Relaxed structures: amorphous SiO2/HfO2 with an oxide layer of 75% Tb and 25% Po

Each slab has the added oxide between SiO2 below and HfO2 above. Learned potentials melted, quenched and relaxed it. DFT then relaxed only its middle, for up to 12 steps.

A slab (Hf24O109Po2Si24Tb6), relaxed in r2SCAN:
165
Lattice="10.5 0 0 0 10.5 0 0 0 29" pbc="T T F"
O 6.755 5.609 5.389
O 3.919 6.022 5.379
O 9.316 6.219 5.396
O 10.026 8.776 5.395
O 8.464 3.611 5.563
O 1.366 6.71 5.561
O 8.96 0.891 5.778
Si 8.218 5.173 5.962
Si 10.4 7.28 5.963
O 2.693 2.35 6.076
O 5.055 3.831 6.13
Si 5.292 5.45 6.062
O 0.951 0.298 6.243
Si 9.948 10.167 6.245
Si 2.692 6.386 6.413
Si 8.991 2.382 6.482
Si 4.161 2.634 6.747
O 4.995 1.237 6.77
Si 1.38 1.749 6.841
O 0.071 2.704 6.755
O 3.12 7.67 7.307
O 5.401 6.365 7.429
O 5.299 9.043 7.381
O 2.547 5.173 7.506
O 8.339 5.241 7.581
O 10.437 7.407 7.594
O 9.418 9.768 7.744
O 8.08 2.36 7.836
Si 5.199 0.071 7.896
Si 4.609 7.704 7.964
O 3.86 3.095 8.27
O 1.715 1.569 8.405
O 6.625 0.3 8.604
Si 9.597 8.398 8.594
Si 3.162 4.442 8.834
O 3.906 0.121 8.875
O 8.208 7.57 8.863
Si 8.342 5.941 9.022
Si 7.522 1.541 9.133
Si 2.506 0.638 9.471
O 4.996 7.583 9.508
O 1.779 4.383 9.721
O 9.765 5.53 9.731
O 1.722 9.739 9.737
O 4.301 5.133 9.771
O 6.989 5.636 9.914
O 1.598 7.012 9.942
O 8.761 1.078 10.089
O 6.509 2.411 10.052
O 10.004 8.533 10.141
Si 5.468 6.176 10.19
Si 0.829 5.601 10.284
Si 1.854 8.443 10.691
O 2.655 1.498 10.818
O 3.342 8.418 11.318
Si 8.824 0.829 11.718
Si 6.28 2.441 11.681
O 5.429 6.693 11.769
Si 9.74 8.496 11.782
O 0.756 5.499 11.884
O 0.908 8.602 12.046
O 8.739 9.73 12.012
O 6.221 3.947 12.127
O 4.924 1.649 12.178
O 7.509 1.565 12.326
Si 3.304 1.838 12.271
O 10.188 1.268 12.441
Si 4.15 7.57 12.429
O 9.291 7.269 12.715
O 2.91 3.327 12.768
Po 0.431 3.562 12.918
O 3.232 6.455 13.096
Tb 7.086 5.559 13.198
O 2.73 0.819 13.409
O 9.045 4.346 13.444
O 4.663 8.692 13.478
Tb 1.155 6.94 13.813
O 7.166 8.221 13.973
Tb 0.685 0.513 14.423
O 1.125 4.763 14.377
O 0.014 8.982 14.461
Tb 3.578 4.666 14.55
Si 5.752 8.485 14.688
O 5.742 4.882 14.788
O 0.016 2.607 14.922
Hf 8.917 7.966 14.977
O 7.997 6.073 15.199
Tb 3.986 0.792 15.309
Hf 9.441 4.531 15.472
O 2.601 6.476 15.643
O 10.285 6.493 15.607
O 5.36 7.21 15.555
O 5.751 9.84 15.582
O 2.933 2.731 15.794
O 2.233 10.331 15.938
O 7.758 3.825 16.404
Hf 6.512 5.871 16.543
O 8.357 8.777 16.665
Hf 1.451 2.703 17.18
O 10.453 4.171 17.227
O 0.132 1.013 17.259
O 7.886 1.131 17.336
Po 1.504 6.252 17.304
O 5.288 1.138 17.356
O 5.381 4.434 17.459
Hf 6.841 9.867 17.548
O 0.719 8.179 17.555
Hf 6.706 2.739 17.704
O 6.156 7.901 17.804
Hf 1.486 10.008 17.829
O 8.188 5.885 18.099
O 2.47 4.136 18.174
O 2.454 1.391 18.364
O 3.268 6.578 18.438
O 3.268 9.492 18.606
Tb 9.24 7.927 18.783
Hf 9.319 1.073 18.931
Hf 9.399 4.506 19.016
Hf 4.171 4.662 19.034
Hf 4.613 7.968 19.03
Hf 4.208 0.892 19.061
O 8.16 9.848 19.092
O 8.027 2.913 19.162
O 0.108 2.742 19.433
O 5.177 2.762 19.434
O 0.057 6.14 19.488
O 5.563 9.863 19.453
O 0.227 9.984 19.456
O 5.431 6.175 19.608
O 4.213 1.014 21.14
O 9.464 1.02 21.138
O 4.217 4.515 21.141
O 9.467 4.521 21.14
O 4.219 8.02 21.143
O 9.471 8.013 21.141
O 1.488 1.014 21.334
O 6.738 1.016 21.337
O 1.492 4.515 21.336
O 6.742 4.516 21.335
O 1.497 8.014 21.335
O 6.744 8.013 21.337
Hf 0.374 2.765 21.622
Hf 5.624 2.766 21.624
Hf 0.377 6.266 21.625
Hf 5.628 6.265 21.625
Hf 0.377 9.763 21.621
Hf 5.625 9.764 21.625
Hf 2.96 1.013 22.723
Hf 8.209 1.015 22.722
Hf 2.96 4.512 22.725
Hf 8.211 4.515 22.724
Hf 2.963 8.014 22.726
Hf 8.213 8.014 22.725
O 4.251 2.764 23.093
O 9.502 2.768 23.09
O 4.254 6.262 23.094
O 9.505 6.265 23.096
O 4.254 9.766 23.098
O 9.503 9.767 23.089
O 1.811 2.763 23.151
O 7.061 2.767 23.152
O 1.813 6.265 23.154
O 7.064 6.264 23.154
O 1.812 9.763 23.15
O 7.063 9.764 23.151

A slab (Hf24O109Po2Si24Tb6), relaxed in r2SCAN:
165
Lattice="10.5 0 0 0 10.5 0 0 0 29" pbc="T T F"
O 10.09 9.16 5.133
O 9.346 1.275 5.217
O 10.116 6.56 5.202
O 9.196 4.045 5.348
O 2.081 8.043 5.442
Si 0.441 7.893 5.714
O 7.469 5.895 5.883
Si 9.2 10.285 5.908
Si 9.087 5.543 5.993
O 4.703 9.292 6.032
O 7.614 9.796 6.005
Si 9.341 2.633 6.137
O 5.853 1.203 6.199
O 4.55 5.86 6.189
Si 3.198 8.731 6.514
Si 6.062 10.117 6.544
O 5.995 3.833 6.66
Si 6.083 5.442 6.656
O 0.166 2.857 7.04
Si 6.465 2.39 7.142
O 8.076 2.392 7.117
O 2.293 9.936 7.108
O 10.027 10.475 7.314
Si 3.392 6.002 7.39
O 0.282 7.858 7.355
O 1.754 5.787 7.457
O 9.614 5.577 7.57
O 3.493 7.612 7.667
Si 1.002 10.329 8.008
O 6.267 6.156 8.099
Si 0.398 6.431 8.166
O 6.15 9.936 8.16
O 3.85 4.76 8.36
O 1.461 1.271 8.589
Si 0.568 2.601 8.582
O 6.029 2.026 8.659
O 9.648 2.231 9.281
O 0.942 9.414 9.344
Si 6.275 0.577 9.372
O 1.129 3.865 9.356
Si 6.539 5.96 9.708
O 0.329 6.829 9.673
Si 3.821 4.784 10.003
O 7.761 0.585 10.079
O 7.338 4.635 10.183
O 5.031 5.852 10.388
O 7.24 7.242 10.443
Si 0.445 8.298 10.362
O 5.085 0.357 10.471
Si 9.036 1.512 10.56
O 4.101 3.348 10.687
O 2.467 5.34 10.693
Si 1.087 4.415 10.924
O 9.445 8.67 10.86
O 2.487 0.649 11.207
O 10.316 0.816 11.334
O 10.19 5.001 11.373
O 1.588 8.009 11.464
O 8.558 2.642 11.604
Si 8.082 8.151 11.556
Si 4.025 0.465 11.7
Si 7.549 3.918 11.655
O 1.398 3.016 11.824
Si 1.221 1.362 11.975
O 6.199 3.133 12.075
O 6.949 9.226 12.098
Si 4.62 3.198 12.253
Po 5.135 7.928 12.369
O 4.171 9.68 12.675
O 4.3 1.656 12.798
O 7.843 4.816 12.928
Si 1.769 7.171 12.862
O 8.461 7.526 12.982
O 1.405 5.615 13.063
O 3.942 4.165 13.293
O 3.332 7.225 13.257
Tb 9.723 5.76 13.399
O 1.314 1.119 13.562
O 0.737 7.9 13.808
Tb 1.95 3.661 14.185
O 5.729 7.67 14.217
O 8.884 0.599 14.284
Po 8.464 2.56 14.546
O 10.154 3.804 14.544
Tb 7.665 9.199 14.502
Tb 0.754 9.806 14.882
Tb 3.855 6.887 15.432
Tb 4.656 1.386 15.625
O 6.223 2.908 15.691
O 2.516 5.179 15.749
O 2.61 8.814 15.672
O 9.473 8.823 15.664
O 6.019 10.042 15.766
O 2.757 2.513 15.911
O 8.896 2.454 16.517
O 7.903 5.162 17.329
O 4.579 5.303 17.255
O 0.816 10.338 17.295
O 4.08 0.055 17.433
Hf 2.816 3.966 17.366
Hf 6.201 3.954 17.397
O 4.407 7.938 17.393
O 7.618 7.874 17.371
O 0.825 7.737 17.491
O 0.771 4.688 17.613
Hf 9.503 8.878 17.648
O 7.943 10.33 17.575
Hf 2.522 8.969 17.655
Hf 6.091 9.264 17.668
O 4.596 2.716 17.792
Hf 9.474 3.896 17.784
O 7.147 2.781 18.649
O 2.304 2.303 18.719
O 9.791 2.266 18.95
Hf 0.834 0.988 18.983
Hf 8.014 1.126 19.03
Hf 4.081 1.213 19.026
Hf 0.875 6.34 18.956
Hf 4.412 6.505 19.001
Hf 7.71 6.515 18.971
O 9.515 7.456 19.139
O 2.614 7.548 19.182
O 5.981 0.126 19.322
O 2.719 5.041 19.306
O 6.053 7.744 19.317
O 6.074 5.14 19.396
O 9.49 5.005 19.489
O 9.683 10.209 19.461
O 2.551 10.298 19.459
O 4.344 0.95 21.107
O 0.833 0.955 21.102
O 7.844 0.955 21.104
O 0.828 6.203 21.099
O 4.344 6.2 21.101
O 7.832 6.205 21.102
O 0.833 3.679 21.293
O 4.336 3.674 21.291
O 7.834 3.678 21.295
O 0.839 8.929 21.289
O 4.341 8.927 21.294
O 7.84 8.928 21.299
Hf 2.585 4.793 21.58
Hf 6.085 4.797 21.585
Hf 9.583 4.798 21.583
Hf 2.59 10.046 21.586
Hf 6.092 10.045 21.588
Hf 9.589 10.049 21.586
Hf 0.834 2.212 22.684
Hf 4.337 2.212 22.686
Hf 7.836 2.212 22.686
Hf 0.836 7.463 22.679
Hf 4.338 7.459 22.683
Hf 7.838 7.46 22.687
O 2.586 6.17 23.045
O 2.587 0.921 23.053
O 6.093 0.922 23.057
O 9.589 0.921 23.06
O 2.585 3.361 23.111
O 6.082 3.363 23.114
O 9.584 3.364 23.113
O 6.087 6.17 23.059
O 9.583 6.171 23.055
O 2.587 8.61 23.111
O 6.087 8.612 23.116
O 9.592 8.613 23.113

A slab (Hf24O109Po2Si24Tb6), relaxed in r2SCAN:
165
Lattice="10.5 0 0 0 10.5 0 0 0 29" pbc="T T F"
O 8.869 8.301 5.106
O 10.175 5.834 5.227
O 0.759 0.532 5.363
O 0.396 3.266 5.409
O 6.502 7.397 5.353
O 6.655 10.052 5.356
O 6.299 2.237 5.492
O 8.28 4 5.507
O 0.887 8.255 5.668
Si 10.03 7.358 5.794
Si 7.415 8.677 5.75
Si 9.808 4.388 5.901
O 5.803 4.938 5.905
Si 6.811 3.659 6.099
Si 0.844 1.93 6.214
Si 6.358 0.833 6.337
Si 0.954 9.727 6.349
Si 6.037 6.415 6.548
O 2.39 1.992 6.777
O 2.43 9.941 7.017
O 4.859 0.7 7.053
O 7.738 0.859 7.236
O 4.779 7.23 7.19
O 10.222 1.77 7.413
O 9.678 7.114 7.357
O 7.6 8.695 7.392
O 10.159 9.803 7.371
Si 3.263 0.778 7.487
O 9.866 4.404 7.516
O 6.827 3.411 7.695
O 7.197 6.24 7.707
Si 9.21 0.554 7.883
Si 8.287 7.394 8.125
O 2.878 5.903 8.257
O 4.265 3.652 8.514
Si 3.914 7.117 8.533
Si 5.855 3.402 8.999
O 1.58 3.911 8.987
Si 10.497 4.229 8.996
O 3.178 0.895 9.112
Si 3.062 4.531 9.116
O 2.869 8.289 9.102
O 8.848 0.395 9.445
O 8.715 7.73 9.619
O 4.977 6.841 9.735
O 6.056 1.983 9.807
O 0.606 9.868 9.846
O 6.377 4.579 9.919
O 10.027 5.525 9.86
O 9.965 3.054 10.027
Si 1.808 8.805 10.23
O 3.559 4.798 10.648
Si 9.821 6.955 10.616
Si 9.788 10.384 10.647
Si 2.964 0.91 10.732
O 0.824 7.585 10.774
O 1.81 2.026 11.112
Si 4.618 5.982 11.102
O 2.622 9.855 11.215
Si 5.889 1.578 11.405
Si 0.267 2.473 11.36
O 4.265 1.364 11.556
Tb 7.76 4.568 11.55
O 9.171 9.266 11.645
O 10.033 1.08 11.702
O 6.596 0.139 11.812
O 8.814 6.677 11.845
O 3.602 7.018 11.84
Po 7.25 8.608 11.896
O 5.835 5.695 12.151
O 6.419 2.81 12.323
O 10.433 3.552 12.521
Si 3.521 7.272 13.443
O 8.337 4.724 13.698
O 4.524 8.485 13.732
O 1.954 7.556 13.786
O 7.392 8.546 13.837
Si 9.717 3.918 14.012
Tb 5.567 4.323 14.199
O 3.858 5.92 14.279
Po 0.885 9.257 14.344
O 9.34 2.55 14.739
O 0.167 4.882 14.89
Hf 5.762 9.499 14.944
O 4.385 0.368 15.322
O 10.228 7.978 15.297
O 3.676 3.486 15.391
Tb 2.238 5.134 15.642
O 6.646 5.453 15.632
Tb 8.539 6.493 15.557
O 7.164 0.144 15.844
O 10.137 0.163 15.768
O 6.355 2.855 15.796
O 1.842 9.123 16.037
Hf 8.553 1.454 16.171
Hf 4.509 2.018 16.447
O 5.534 8.601 16.624
O 8.309 8.321 16.887
Hf 10.222 9.169 17.21
Hf 6.718 4.315 17.346
Tb 3.498 9.609 17.429
O 2.893 1.323 17.556
O 8.429 5.524 17.598
O 8.234 2.643 17.833
O 1.811 5.367 17.763
O 5.237 5.543 17.816
O 5.339 0.324 17.947
Hf 6.966 9.459 17.913
O 8.824 0.106 17.967
O 5.347 2.939 18.178
O 1.419 9.608 18.452
O 10.081 7.779 18.745
O 3.75 7.945 18.864
O 0.361 2.647 19.069
O 6.897 7.899 19.195
Hf 1.716 1.068 19.322
Hf 8.62 6.492 19.34
Hf 1.687 4.213 19.375
Hf 5.114 6.589 19.398
Tb 1.685 7.388 19.446
Hf 8.87 1.536 19.463
Hf 4.919 1.555 19.516
O 3.037 2.743 19.685
O 6.981 0.633 19.874
O 3.471 0.162 19.971
O 10.364 0.337 20.04
O 0.006 5.445 19.976
O 6.947 5.38 19.952
O 3.276 5.555 20.019
O 1.657 1.498 21.594
O 5.161 1.493 21.593
O 8.665 1.497 21.597
O 1.661 6.749 21.606
O 5.163 6.744 21.602
O 8.668 6.746 21.601
O 1.664 4.221 21.802
O 5.16 4.217 21.791
O 8.665 4.22 21.796
O 1.665 9.468 21.794
O 5.166 9.466 21.788
O 8.669 9.469 21.791
Hf 3.415 0.083 22.073
Hf 6.917 0.084 22.077
Hf 10.416 0.088 22.079
Hf 3.413 5.335 22.089
Hf 6.913 5.335 22.082
Hf 10.415 5.338 22.09
Hf 1.662 2.746 23.184
Hf 5.161 2.746 23.179
Hf 8.663 2.748 23.183
Hf 1.665 8.002 23.188
Hf 5.166 8 23.183
Hf 8.668 8 23.184
O 3.411 1.453 23.544
O 6.912 1.453 23.549
O 10.413 1.455 23.554
O 3.415 3.894 23.616
O 6.91 3.895 23.606
O 10.412 3.897 23.616
O 3.415 6.707 23.56
O 6.918 6.704 23.554
O 10.414 6.708 23.564
O 3.418 9.149 23.607
O 6.916 9.147 23.605
O 10.416 9.151 23.611

A slab (Hf24O109Po2Si24Tb6), relaxed in r2SCAN:
165
Lattice="10.5 0 0 0 10.5 0 0 0 29" pbc="T T F"
O 4.819 0.511 5.062
O 2.461 5.691 5.226
O 5.513 8.206 5.214
O 1.726 8.403 5.329
O 7.354 10.024 5.33
O 10.147 10.12 5.302
O 2.208 0.648 5.39
O 3.628 3.132 5.416
O 5.112 5.533 5.403
O 7.657 6.452 5.367
O 10.402 6.494 5.596
Si 3.611 1.467 5.739
Si 5.764 9.775 5.657
Si 3.704 4.766 5.829
Si 6.106 6.777 5.806
Si 1.202 9.896 5.809
Si 1.471 6.856 5.864
Si 8.765 9.824 6.147
Si 8.962 6.721 6.338
O 8.879 8.307 6.743
O 8.666 0.412 7.336
O 3.866 1.414 7.339
O 5.441 9.821 7.264
O 3.632 4.993 7.449
O 6.324 6.992 7.411
O 1.096 9.805 7.413
O 8.414 3.063 7.484
O 1.766 6.825 7.473
O 8.94 5.704 7.617
Si 7.987 1.631 8.133
Si 5.03 0.634 8.156
O 6.371 1.542 8.206
Si 3.048 6.274 8.294
Si 8.961 4.293 8.414
O 4.09 7.516 8.492
O 0.886 1.468 8.81
O 0.04 3.918 8.775
Si 5.676 7.314 8.832
Si 0.937 10.332 8.925
O 6.441 8.567 9.507
O 4.554 0.38 9.649
O 8.821 1.767 9.553
Si 10.465 2.48 9.629
O 10.139 9.668 9.591
O 2.588 5.75 9.75
O 8.137 4.562 9.752
O 5.928 6.014 9.787
O 2.148 10.014 9.972
Si 6.72 4.82 10.48
O 5.943 3.386 10.619
Si 3.384 0.269 10.787
O 7.639 0.024 10.867
Si 7.226 8.981 10.86
O 10.29 2.241 11.202
O 8.529 7.999 11.19
Si 8.84 1.196 11.34
Si 2.735 6.06 11.34
O 4.031 7.046 11.481
Po 0.015 8.678 11.516
O 3.018 1.57 11.603
O 3.905 9.649 11.832
O 1.408 6.762 11.986
O 7.847 2.222 12.143
O 7.038 4.864 12.117
O 6.225 8.409 12.071
O 9.72 0.051 12.242
Si 6.546 3.188 12.164
O 2.89 4.75 12.275
Si 4.566 8.294 12.371
O 5.496 2.795 13.275
Tb 3.242 2.892 13.4
Tb 7.862 7.403 13.529
O 9.96 8.131 13.46
O 4.307 8.108 13.911
O 0.924 3.388 14.095
Tb 1.546 5.518 14.075
O 7.774 9.403 14.269
Hf 9.831 10.181 14.445
O 9.412 1.669 14.519
O 1.24 10.089 14.863
Si 10.155 3.019 15.044
O 3.177 4.49 15.037
O 9.188 4.362 15.137
Tb 3.033 8.937 15.509
Po 6.787 2.35 15.6
O 6.32 4.47 15.574
O 1.684 7.028 15.661
O 7.835 7.064 15.675
O 4.835 2.166 16.107
Hf 7.461 9.144 16.287
O 9.381 9.908 16.349
O 0.034 2.696 16.599
Hf 7.904 5.241 16.57
O 5.346 8.865 16.619
O 6.786 0.526 16.716
Tb 4.432 4.402 16.803
O 3.057 0.162 16.852
O 3.781 6.591 17.221
Si 2.143 6.859 17.203
Tb 0.777 0.385 17.517
Hf 4.862 0.365 17.54
O 7.387 3.039 17.45
O 2.001 8.39 17.79
O 1.501 5.599 18.013
O 6.565 5.908 18.004
O 1.817 2.323 18.198
O 9.159 5.055 18.173
O 7.422 8.607 18.204
Hf 0.282 3.699 18.399
Hf 5.48 7.663 18.45
O 4.792 1.689 19.005
O 3.831 4.181 19.031
O 4.572 9.463 19.018
O 10.052 10.057 19.082
O 9.551 2.499 19.292
Hf 7.64 2.228 19.477
Hf 3.053 2.3 19.71
Hf 7.924 5.854 19.743
Hf 2.754 8.937 19.748
Hf 2.727 5.659 19.813
O 4.036 7.165 19.785
Hf 8.562 9.115 19.8
O 9.249 7.26 19.946
O 2.138 0.358 19.976
O 7.236 0.38 20.109
O 1.474 3.936 20.198
O 7.013 3.946 20.228
O 6.624 7.341 20.231
O 1.574 7.359 20.276
O 2.791 2.125 21.85
O 2.787 5.624 21.849
O 8.044 2.126 21.868
O 8.039 5.629 21.867
O 2.793 9.138 21.851
O 8.048 9.135 21.868
O 0.262 2.126 22.054
O 5.518 2.128 22.06
O 0.259 5.625 22.051
O 5.513 5.63 22.054
O 0.265 9.127 22.056
O 5.519 9.13 22.059
Hf 1.379 0.378 22.336
Hf 1.375 3.876 22.334
Hf 6.629 3.878 22.35
Hf 1.374 7.376 22.332
Hf 6.633 0.379 22.353
Hf 6.628 7.379 22.351
Hf 4.038 2.127 23.441
Hf 4.037 5.627 23.438
Hf 9.293 5.624 23.45
Hf 4.041 9.131 23.439
Hf 9.296 2.123 23.451
Hf 9.298 9.126 23.451
O 2.748 0.382 23.811
O 8.002 0.378 23.829
O 2.744 3.879 23.807
O 7.998 3.877 23.824
O 2.745 7.38 23.801
O 7.999 7.378 23.824
O 5.188 0.378 23.873
O 10.445 0.375 23.871
O 5.184 3.88 23.868
O 10.441 3.874 23.868
O 5.184 7.378 23.869
O 10.441 7.372 23.866

A slab (Hf24O109Po2Si24Tb6), relaxed in r2SCAN:
165
Lattice="10.5 0 0 0 10.5 0 0 0 29" pbc="T T F"
O 3.032 5.545 5.108
O 1.016 7.548 5.143
O 3.666 2.724 5.185
O 10.329 9.98 5.333
O 8.821 7.913 5.409
O 6.169 8.656 5.533
O 4.324 0.111 5.569
O 1.853 0.997 5.716
O 9.912 2.078 5.83
O 6.963 6.157 5.773
Si 2.386 6.914 5.79
O 3.54 8.05 5.771
Si 10.304 8.427 5.811
Si 3.625 4.202 5.875
Si 3.38 1.358 6.037
Si 7.364 7.682 6.077
Si 4.714 9.126 6.114
Si 0.332 0.782 6.152
O 5.187 4.408 6.242
O 7.902 3.769 6.261
O 10.488 4.592 6.553
Si 6.7 4.818 6.619
Si 9.413 3.357 6.697
O 2.556 3.998 7.098
O 1.871 6.428 7.274
O 10.494 8.426 7.442
Si 1.29 4.928 7.51
O 3.558 1.579 7.644
O 7.48 7.823 7.676
O 4.841 9.188 7.716
O 0.295 0.471 7.755
O 6.757 5.049 8.23
O 9.469 2.91 8.258
Si 10.331 9.633 8.531
O 4.723 3.605 8.858
O 0.934 4.452 9.036
Si 4.121 2.129 9.058
Si 7.627 8.518 9.137
O 8.827 9.646 9.107
Si 4.949 9.893 9.178
O 5.24 0.982 9.341
O 9.095 5.353 9.298
Si 9.904 3.955 9.4
Si 5.86 4.575 9.473
O 6.314 9.235 9.734
O 0.946 9.331 9.711
O 3.567 9.636 9.98
O 5.154 5.894 10.088
O 3.094 2.23 10.308
O 7.947 7.465 10.301
O 6.758 3.753 10.52
O 2.88 7.253 10.537
Si 9.004 6.294 10.626
Si 2.281 8.82 10.555
O 9.442 3.229 10.771
O 10.439 6.849 10.978
Si 4.361 6.761 11.189
Si 8.048 3.746 11.532
Si 2.629 2.62 11.814
O 8.375 5.336 11.795
O 1.532 3.813 11.929
O 5.202 7.844 11.958
O 1.842 8.989 12.093
Tb 1.388 5.941 12.231
O 3.722 5.728 12.29
O 1.93 1.376 12.572
Tb 0.159 10.442 12.706
O 7.731 2.831 12.765
O 3.859 3.186 12.834
O 9.003 8.754 13.29
Tb 6.599 8.865 13.296
Si 3.939 4.678 13.558
O 10.417 6.364 13.845
O 4.506 9.92 13.76
O 9.95 1.608 13.88
O 7.592 6.748 13.996
Si 9.158 7.365 14.149
O 7.032 0.503 14.192
O 5.355 5.092 14.237
O 2.518 4.928 14.323
Tb 1.396 2.805 14.408
Po 2.745 8.707 14.476
O 1.008 9.762 14.605
Hf 8.131 2.224 14.662
Si 6.827 5.522 14.924
O 7.793 4.26 15.013
Po 5.317 0.235 15.518
O 6.196 8.843 15.548
O 9.464 7.671 15.718
O 2.975 2.435 15.863
O 0.093 3.723 15.93
O 3.367 9.708 16.079
Tb 0.53 5.936 16.15
O 2.17 7.48 16.196
O 6.663 2.12 16.253
O 6.593 6.307 16.306
O 9.338 1.397 16.393
Tb 9.978 9.731 16.393
Hf 6.474 7.927 17.489
Hf 10.102 2.733 17.633
Hf 3.119 3.139 17.635
O 1.855 4.743 17.6
O 8.151 9.215 17.714
O 1.202 9.683 17.741
O 4.942 4.272 17.752
O 5.098 9.546 17.793
Hf 3.014 8.475 17.862
Hf 6.428 2.846 18.041
O 8.34 3.715 17.986
O 4.607 7.138 18.211
O 10.043 6.077 18.275
O 4.523 1.829 18.43
O 1.535 2.071 18.414
O 9.773 1.171 18.972
O 6.99 6.565 18.998
O 2.064 7.255 19.102
O 6.899 1.247 19.173
Hf 8.506 5.253 19.3
Hf 5.03 5.507 19.329
Hf 5.079 0.173 19.412
Hf 1.116 0.264 19.379
Hf 1.338 5.496 19.372
Hf 8.354 10.277 19.406
O 3.118 9.837 19.662
O 3.204 4.471 19.831
O 10.215 4.146 19.907
O 6.588 4.165 19.852
O 6.59 9.321 19.949
O 10.146 9.407 19.963
O 1.392 0.15 21.526
O 8.402 0.146 21.53
O 4.899 0.151 21.521
O 1.389 5.397 21.526
O 4.898 5.396 21.522
O 8.394 5.396 21.526
O 1.393 2.872 21.715
O 4.896 2.875 21.715
O 8.393 2.868 21.715
O 1.397 8.125 21.718
O 4.901 8.127 21.706
O 8.403 8.121 21.717
Hf 3.143 3.993 22.008
Hf 6.647 3.993 22.009
Hf 10.142 3.991 22.008
Hf 3.15 9.244 22.004
Hf 6.653 9.244 22.004
Hf 10.15 9.245 22.015
Hf 1.395 1.408 23.107
Hf 4.897 1.409 23.104
Hf 8.395 1.408 23.11
Hf 1.394 6.659 23.107
Hf 4.897 6.662 23.099
Hf 8.396 6.656 23.108
O 3.151 0.12 23.472
O 6.647 0.121 23.474
O 10.15 0.119 23.487
O 3.144 2.561 23.535
O 6.645 2.562 23.539
O 10.143 2.56 23.535
O 3.145 5.372 23.472
O 6.647 5.371 23.478
O 10.144 5.367 23.478
O 3.15 7.811 23.529
O 6.645 7.812 23.53
O 10.147 7.809 23.543
